Relaxed surfaces of ZrAl2 (Fd-3m)

Miller indices refer to the conventional cell with roughly a = 7.5 Å. A slab's termination, or an adsorbate's site, needn't be the most stable one. Unless it was free, the lattice is the bulk crystal's, which may come from another functional.

A (111) slab (16 Al and 8 Zr atoms), relaxed in r2SCAN with the first 12 atoms held:
24
Lattice="5.3044 0 0 -2.6522 4.5937 0 0 0 30.6999" pbc="T T F"
Al 0 0 11.831
Al 2.652 0 11.831
Al -1.326 2.297 11.831
Zr 1.326 2.297 13.455
Al -1.326 3.828 13.997
Zr 3.978 0.766 14.538
Al 1.326 0.766 16.162
Al 0 3.062 16.162
Al 2.652 3.062 16.162
Zr 3.978 0.766 17.786
Al 1.326 2.297 18.328
Zr -1.326 3.828 18.869
Al 0.03 1.549 7.543
Al 2.622 1.549 7.543
Al 1.326 3.794 7.543
Zr -1.326 3.828 9.029
Al 3.978 0.766 9.664
Zr 1.326 2.297 10.257
Al -0.008 1.527 20.537
Al 2.66 1.527 20.537
Al 1.326 3.837 20.537
Zr -1.326 3.828 21.986
Al 3.978 0.766 22.919
Zr 1.326 2.297 23.032

A (110) slab (40 Al and 20 Zr atoms), relaxed in r2SCAN:
60
Lattice="7.5015 0 0 0 10.6087 0 0 0 28.2609" pbc="T T F"
Al 2.212 6.602 7.589
Al 5.288 9.308 7.587
Al 0 7.955 8.619
Al 7.44 0.015 8.766
Al 0.065 5.287 8.771
Zr 4.8 1.272 8.944
Al 0 2.652 8.887
Zr 2.705 4.032 8.946
Zr 4.714 6.693 8.921
Zr 2.786 9.218 8.915
Al 1.932 1.306 9.972
Al 5.576 3.998 9.985
Al 1.835 6.65 10.17
Al 5.664 9.262 10.163
Zr 6.539 1.328 11.495
Al 3.75 2.653 11.455
Zr 0.956 3.975 11.496
Al 3.747 5.307 11.477
Zr 6.557 6.626 11.491
Al 3.751 7.955 11.491
Zr 0.946 9.287 11.489
Al 3.752 10.606 11.471
Al 1.863 1.321 12.754
Al 5.63 3.985 12.777
Al 1.882 6.632 12.827
Al 5.628 9.279 12.806
Al 0.005 0.001 14.124
Zr 4.692 1.335 14.134
Al 7.499 2.654 14.127
Zr 2.809 3.978 14.13
Al 7.499 5.302 14.134
Zr 4.692 6.622 14.126
Al 0.005 7.956 14.137
Zr 2.81 9.283 14.13
Al 1.882 1.325 15.434
Al 5.63 3.972 15.484
Al 1.863 6.635 15.507
Al 5.628 9.286 15.455
Al 3.751 0.001 16.77
Zr 6.557 1.33 16.769
Al 3.747 2.65 16.784
Zr 0.956 3.981 16.765
Al 3.75 5.304 16.806
Zr 6.539 6.629 16.766
Al 3.752 7.96 16.79
Zr 0.946 9.278 16.771
Al 1.835 1.307 18.091
Al 5.664 9.304 18.098
Al 5.576 3.958 18.276
Al 1.932 6.65 18.289
Zr 4.714 1.263 19.34
Zr 2.705 3.925 19.315
Zr 4.8 6.684 19.317
Zr 2.786 9.347 19.346
Al 0 5.304 19.374
Al 0.065 2.67 19.49
Al 7.44 7.941 19.495
Al 0 0.002 19.642
Al 2.212 1.355 20.672
Al 5.288 9.257 20.674

A (311) slab (40 Al and 20 Zr atoms), relaxed in r2SCAN:
60
Lattice="9.1874 0 0 3.0625 10.1571 0 0 0 26.309" pbc="T T F"
Al 5.435 5.294 7.634
Zr 8.415 1.559 8.467
Al 7.679 4.604 8.459
Zr 9.937 6.762 8.476
Al 9.024 9.749 8.45
Al 2.414 1.967 8.626
Al 3.147 4.597 8.577
Al 3.899 7.126 8.592
Al 4.718 9.732 8.638
Zr 5.386 2.599 8.96
Zr 6.879 7.557 8.971
Al 9.976 3.89 9.681
Al 11.483 9.025 9.693
Zr 3.831 0.235 10.645
Zr 5.375 5.304 10.694
Al 6.865 0.692 10.844
Al 8.419 5.765 10.845
Al 9.169 8.332 10.838
Al 3.059 3.223 10.872
Al 7.652 3.237 10.853
Al 4.579 8.323 10.882
Zr 0.735 1.166 11.148
Zr 2.268 6.239 11.099
Al 5.363 2.542 12.021
Al 6.89 7.615 12.018
Zr 9.947 3.936 12.863
Zr 11.47 8.999 12.893
Al 3.067 1.843 13.15
Al 9.194 6.93 13.148
Al 7.65 1.842 13.161
Al 3.828 4.386 13.154
Al 4.589 6.929 13.159
Al 5.359 9.465 13.154
Zr 6.897 4.836 13.446
Zr 8.436 9.93 13.416
Al 0.766 1.157 14.291
Al 2.293 6.23 14.288
Zr 5.389 2.533 15.21
Zr 6.921 7.606 15.161
Al 3.077 0.449 15.427
Al 4.597 5.549 15.437
Al 7.675 0.44 15.471
Al 8.425 3.007 15.464
Al 9.192 5.535 15.455
Al 9.979 8.081 15.465
Zr 2.281 3.468 15.615
Zr 3.826 8.537 15.664
Al 6.868 4.882 16.628
Al 8.423 9.904 16.616
Zr 0.778 1.215 17.338
Zr 2.27 6.173 17.348
Al 3.757 1.646 17.717
Al 4.509 4.175 17.732
Al 5.243 6.805 17.683
Al 6.001 9.197 17.671
Zr 6.907 2.01 17.833
Al 9.165 4.168 17.85
Zr 8.428 7.213 17.842
Al 10.882 9.18 17.859
Al 2.221 3.478 18.675

A (100) slab (32 Al and 16 Zr atoms), relaxed in r2SCAN:
48
Lattice="7.5015 0 0 0 7.5015 0 0 0 30.003" pbc="T T F"
Zr 0.938 6.564 7.741
Al 0.163 1.786 8.349
Al 1.712 3.84 8.349
Al 3.661 5.789 8.349
Al 5.716 7.339 8.349
Zr 2.811 0.936 9.41
Zr 6.565 4.69 9.41
Al 5.65 1.852 10.239
Al 3.727 3.775 10.239
Al 7.498 0.004 10.339
Al 1.879 5.622 10.339
Zr 0.938 2.813 11.257
Zr 4.688 6.564 11.257
Al 3.755 1.88 12.144
Al 5.622 3.746 12.144
Al 1.875 -0.001 12.201
Al 0.001 5.627 12.201
Zr 6.564 0.937 13.138
Zr 2.812 4.689 13.138
Al 3.753 0.005 14.061
Al 1.88 1.878 14.061
Al 7.497 3.748 14.061
Al 5.624 5.621 14.061
Zr 4.688 2.813 14.997
Zr 0.938 6.564 15.006
Al 0.003 1.87 15.942
Al 1.873 3.756 15.942
Al 3.746 5.629 15.942
Al 5.631 7.499 15.942
Zr 2.814 0.938 16.865
Zr 6.563 4.688 16.865
Al 5.625 1.876 17.802
Al 3.751 3.75 17.802
Al 1.871 5.631 17.859
Al 0.005 7.497 17.859
Zr 0.938 2.813 18.746
Zr 4.688 6.564 18.746
Al 3.747 1.872 19.664
Al 5.63 3.754 19.664
Al 1.899 0.024 19.764
Al 7.478 5.602 19.764
Zr 6.562 0.939 20.593
Zr 2.815 4.687 20.593
Al 3.914 0.09 21.654
Al 1.965 2.038 21.654
Al 7.412 3.588 21.654
Al 5.463 5.537 21.654
Zr 4.688 2.813 22.262

A (211) slab (28 Al and 14 Zr atoms), relaxed in r2SCAN with the first 14 atoms held:
42
Lattice="5.3044 0 0 0 12.993 0 0 0 25.7187" pbc="T T F"
Al 0 10.828 11.328
Al 2.652 10.828 11.328
Zr 3.978 0.541 12.094
Al 1.326 2.166 12.094
Zr 3.978 3.79 12.094
Al 3.978 8.662 12.094
Al 0 6.497 12.859
Al 2.652 6.497 12.859
Al 1.326 4.331 13.625
Zr 1.326 9.203 13.625
Al 3.978 10.828 13.625
Zr 1.326 12.452 13.625
Al 0 2.166 14.391
Al 2.652 2.166 14.391
Al 3.978 1.982 7.342
Zr 1.326 3.683 7.621
Zr 1.326 0.608 7.678
Al 0.042 6.644 8.273
Al 2.611 6.644 8.273
Al 1.326 10.782 8.815
Al 3.978 4.352 8.928
Zr 3.978 9.232 9.11
Zr 3.978 12.497 9.194
Al 2.663 2.171 9.774
Al 5.294 2.171 9.774
Zr 1.326 4.843 10.48
Al 3.978 6.486 10.535
Al 1.326 12.975 10.543
Zr 1.326 8.138 10.579
Zr 3.978 4.871 15.04
Al 1.326 6.494 15.143
Al 3.978 12.981 15.18
Zr 3.978 8.176 15.285
Al 0.042 10.807 15.921
Al 2.61 10.807 15.921
Zr 1.326 0.573 16.548
Zr 1.326 3.812 16.648
Al 1.326 8.645 16.65
Al 3.978 2.13 16.829
Al 2.675 6.41 17.394
Al 5.281 6.41 17.394
Al 3.978 4.309 18.053

A (331) slab (48 Al and 24 Zr atoms), relaxed in r2SCAN:
72
Lattice="10.6087 0 0 2.6522 11.5606 0 0 0 25.3258" pbc="T T F"
Al 3.975 2.456 7.663
Zr 3.969 7.682 7.998
Zr 9.294 7.684 8
Al 2.646 4.847 8.274
Al 5.316 4.842 8.278
Al 10.595 4.945 8.348
Al 3.95 10.805 8.255
Al 9.315 10.812 8.258
Al 7.972 4.94 8.352
Zr 1.374 2.177 9.031
Zr 6.582 2.167 9.033
Al 6.615 6.985 9.174
Al 11.951 6.984 9.183
Zr 9.281 0.214 9.49
Zr 3.977 0.28 9.453
Al 9.283 3.266 9.903
Al 3.98 3.396 10.092
Al 10.597 9.147 10.123
Al 2.665 9.151 10.116
Al 5.292 9.161 10.09
Al 7.967 9.156 10.092
Zr 3.978 6.443 10.708
Zr 9.284 6.443 10.716
Al 3.979 11.281 10.902
Al 9.28 11.272 10.909
Zr 1.326 4.548 11.17
Zr 6.632 4.544 11.171
Al 2.652 1.83 11.793
Al 5.305 1.829 11.796
Al 7.958 1.829 11.773
Al 10.609 1.832 11.769
Al 6.626 7.61 11.802
Al 11.94 7.605 11.814
Zr 6.633 10.634 12.391
Zr 11.935 10.649 12.393
Al 9.283 3.961 12.606
Al 3.978 3.949 12.72
Zr 3.978 8.822 12.933
Zr 9.28 8.837 12.935
Al 1.321 0.305 13.512
Al 6.635 0.3 13.524
Al 7.956 6.081 13.53
Al 10.609 6.08 13.532
Al 2.652 6.078 13.557
Al 5.303 6.081 13.553
Zr 1.326 3.362 14.156
Zr 6.629 3.366 14.155
Al 6.633 8.198 14.416
Al 11.934 8.189 14.424
Zr 3.977 1.467 14.61
Zr 9.283 1.467 14.618
Al 9.281 4.513 15.233
Al 2.64 10.319 15.21
Al 5.316 10.323 15.203
Al 7.946 10.314 15.234
Al 10.621 10.31 15.236
Al 3.978 4.644 15.423
Zr 3.979 7.696 15.836
Zr 9.284 7.63 15.873
Al 1.31 0.926 16.143
Al 6.646 0.925 16.152
Zr 6.679 5.743 16.293
Zr 11.887 5.733 16.295
Al 2.666 2.965 16.977
Al 5.289 2.97 16.974
Al 7.945 3.068 17.048
Al 10.615 3.062 17.052
Al 6.598 8.659 17.067
Al 11.963 8.665 17.071
Zr 3.967 0.226 17.325
Zr 9.292 0.228 17.328
Al 9.286 5.454 17.662

A (210) slab (56 Al and 28 Zr atoms), relaxed in r2SCAN:
84
Lattice="9.1874 0 0 -3.0625 13.6958 0 0 0 26.7417" pbc="T T F"
Al 8.348 0.218 7.615
Al 0.676 13.671 7.586
Zr 0.063 5.148 8.113
Zr 3.073 12.062 8.061
Al 6.089 1.282 8.294
Al 3.168 5.083 8.342
Al 0.077 8.119 8.302
Al 6.287 11.754 8.304
Zr 0.01 11.215 8.841
Zr 6.084 4.373 8.897
Al 3.791 2.409 8.982
Al 8.362 2.429 9.044
Al 2.258 9.225 9.052
Al 6.998 9.268 9.157
Zr 1.534 0.397 9.561
Zr 4.616 7.198 9.688
Al 7.596 6.823 9.872
Al 4.616 10.279 9.93
Al 4.587 0.022 10.041
Al 1.56 3.453 9.986
Zr 1.518 6.48 10.431
Zr 4.58 13.314 10.502
Al 3.843 4.422 10.827
Al -0.767 4.451 10.835
Al -2.298 11.303 10.845
Al 2.296 11.277 10.835
Zr 6.116 2.407 11.289
Zr -0.009 9.254 11.306
Al 3.057 8.894 11.637
Al 0.009 2.057 11.657
Al 6.123 5.489 11.686
Al 0.001 12.32 11.696
Zr 3.045 1.718 12.1
Zr 6.103 8.565 12.082
Al -0.781 6.519 12.511
Al 3.826 6.501 12.527
Al -2.287 13.363 12.527
Al 2.294 13.336 12.555
Zr 1.528 4.444 12.978
Zr 4.592 11.306 12.964
Al 7.664 0.687 13.379
Al 4.594 4.109 13.371
Al 1.524 7.53 13.363
Al -1.531 10.957 13.371
Zr 7.659 3.773 13.764
Zr 1.532 10.608 13.778
Al 0.781 1.699 14.231
Al 5.362 1.717 14.214
Al -0.776 8.551 14.215
Al 3.831 8.577 14.187
Zr 6.143 6.5 14.642
Zr 0.022 13.349 14.66
Al 6.124 9.593 15.046
Al 3.064 2.729 15.055
Al -0.009 6.161 15.085
Al 3.068 13.019 15.104
Zr 6.134 12.66 15.436
Zr 3.071 5.811 15.453
Al 0.767 3.767 15.907
Al 5.345 3.795 15.915
Al -0.765 10.61 15.897
Al 3.829 10.636 15.907
Zr 1.545 8.6 16.239
Zr 7.67 1.738 16.311
Al 4.601 8.196 16.701
Al 7.627 4.764 16.755
Al 1.509 11.634 16.811
Al 1.591 1.394 16.87
Zr 4.571 1.019 17.054
Zr -1.534 7.821 17.181
Al -0.873 12.645 17.585
Al 0.826 5.788 17.698
Al 3.867 12.688 17.69
Zr 3.104 3.844 17.845
Al 5.396 5.809 17.76
Zr 6.115 10.698 17.901
Al 9.111 0.099 18.439
Al 6.02 3.135 18.4
Al 3.098 6.935 18.447
Al -0.162 10.159 18.438
Zr -0.063 3.07 18.629
Zr 3.052 9.852 18.68
Al 0.839 7.999 19.126
Al 5.449 8.243 19.155
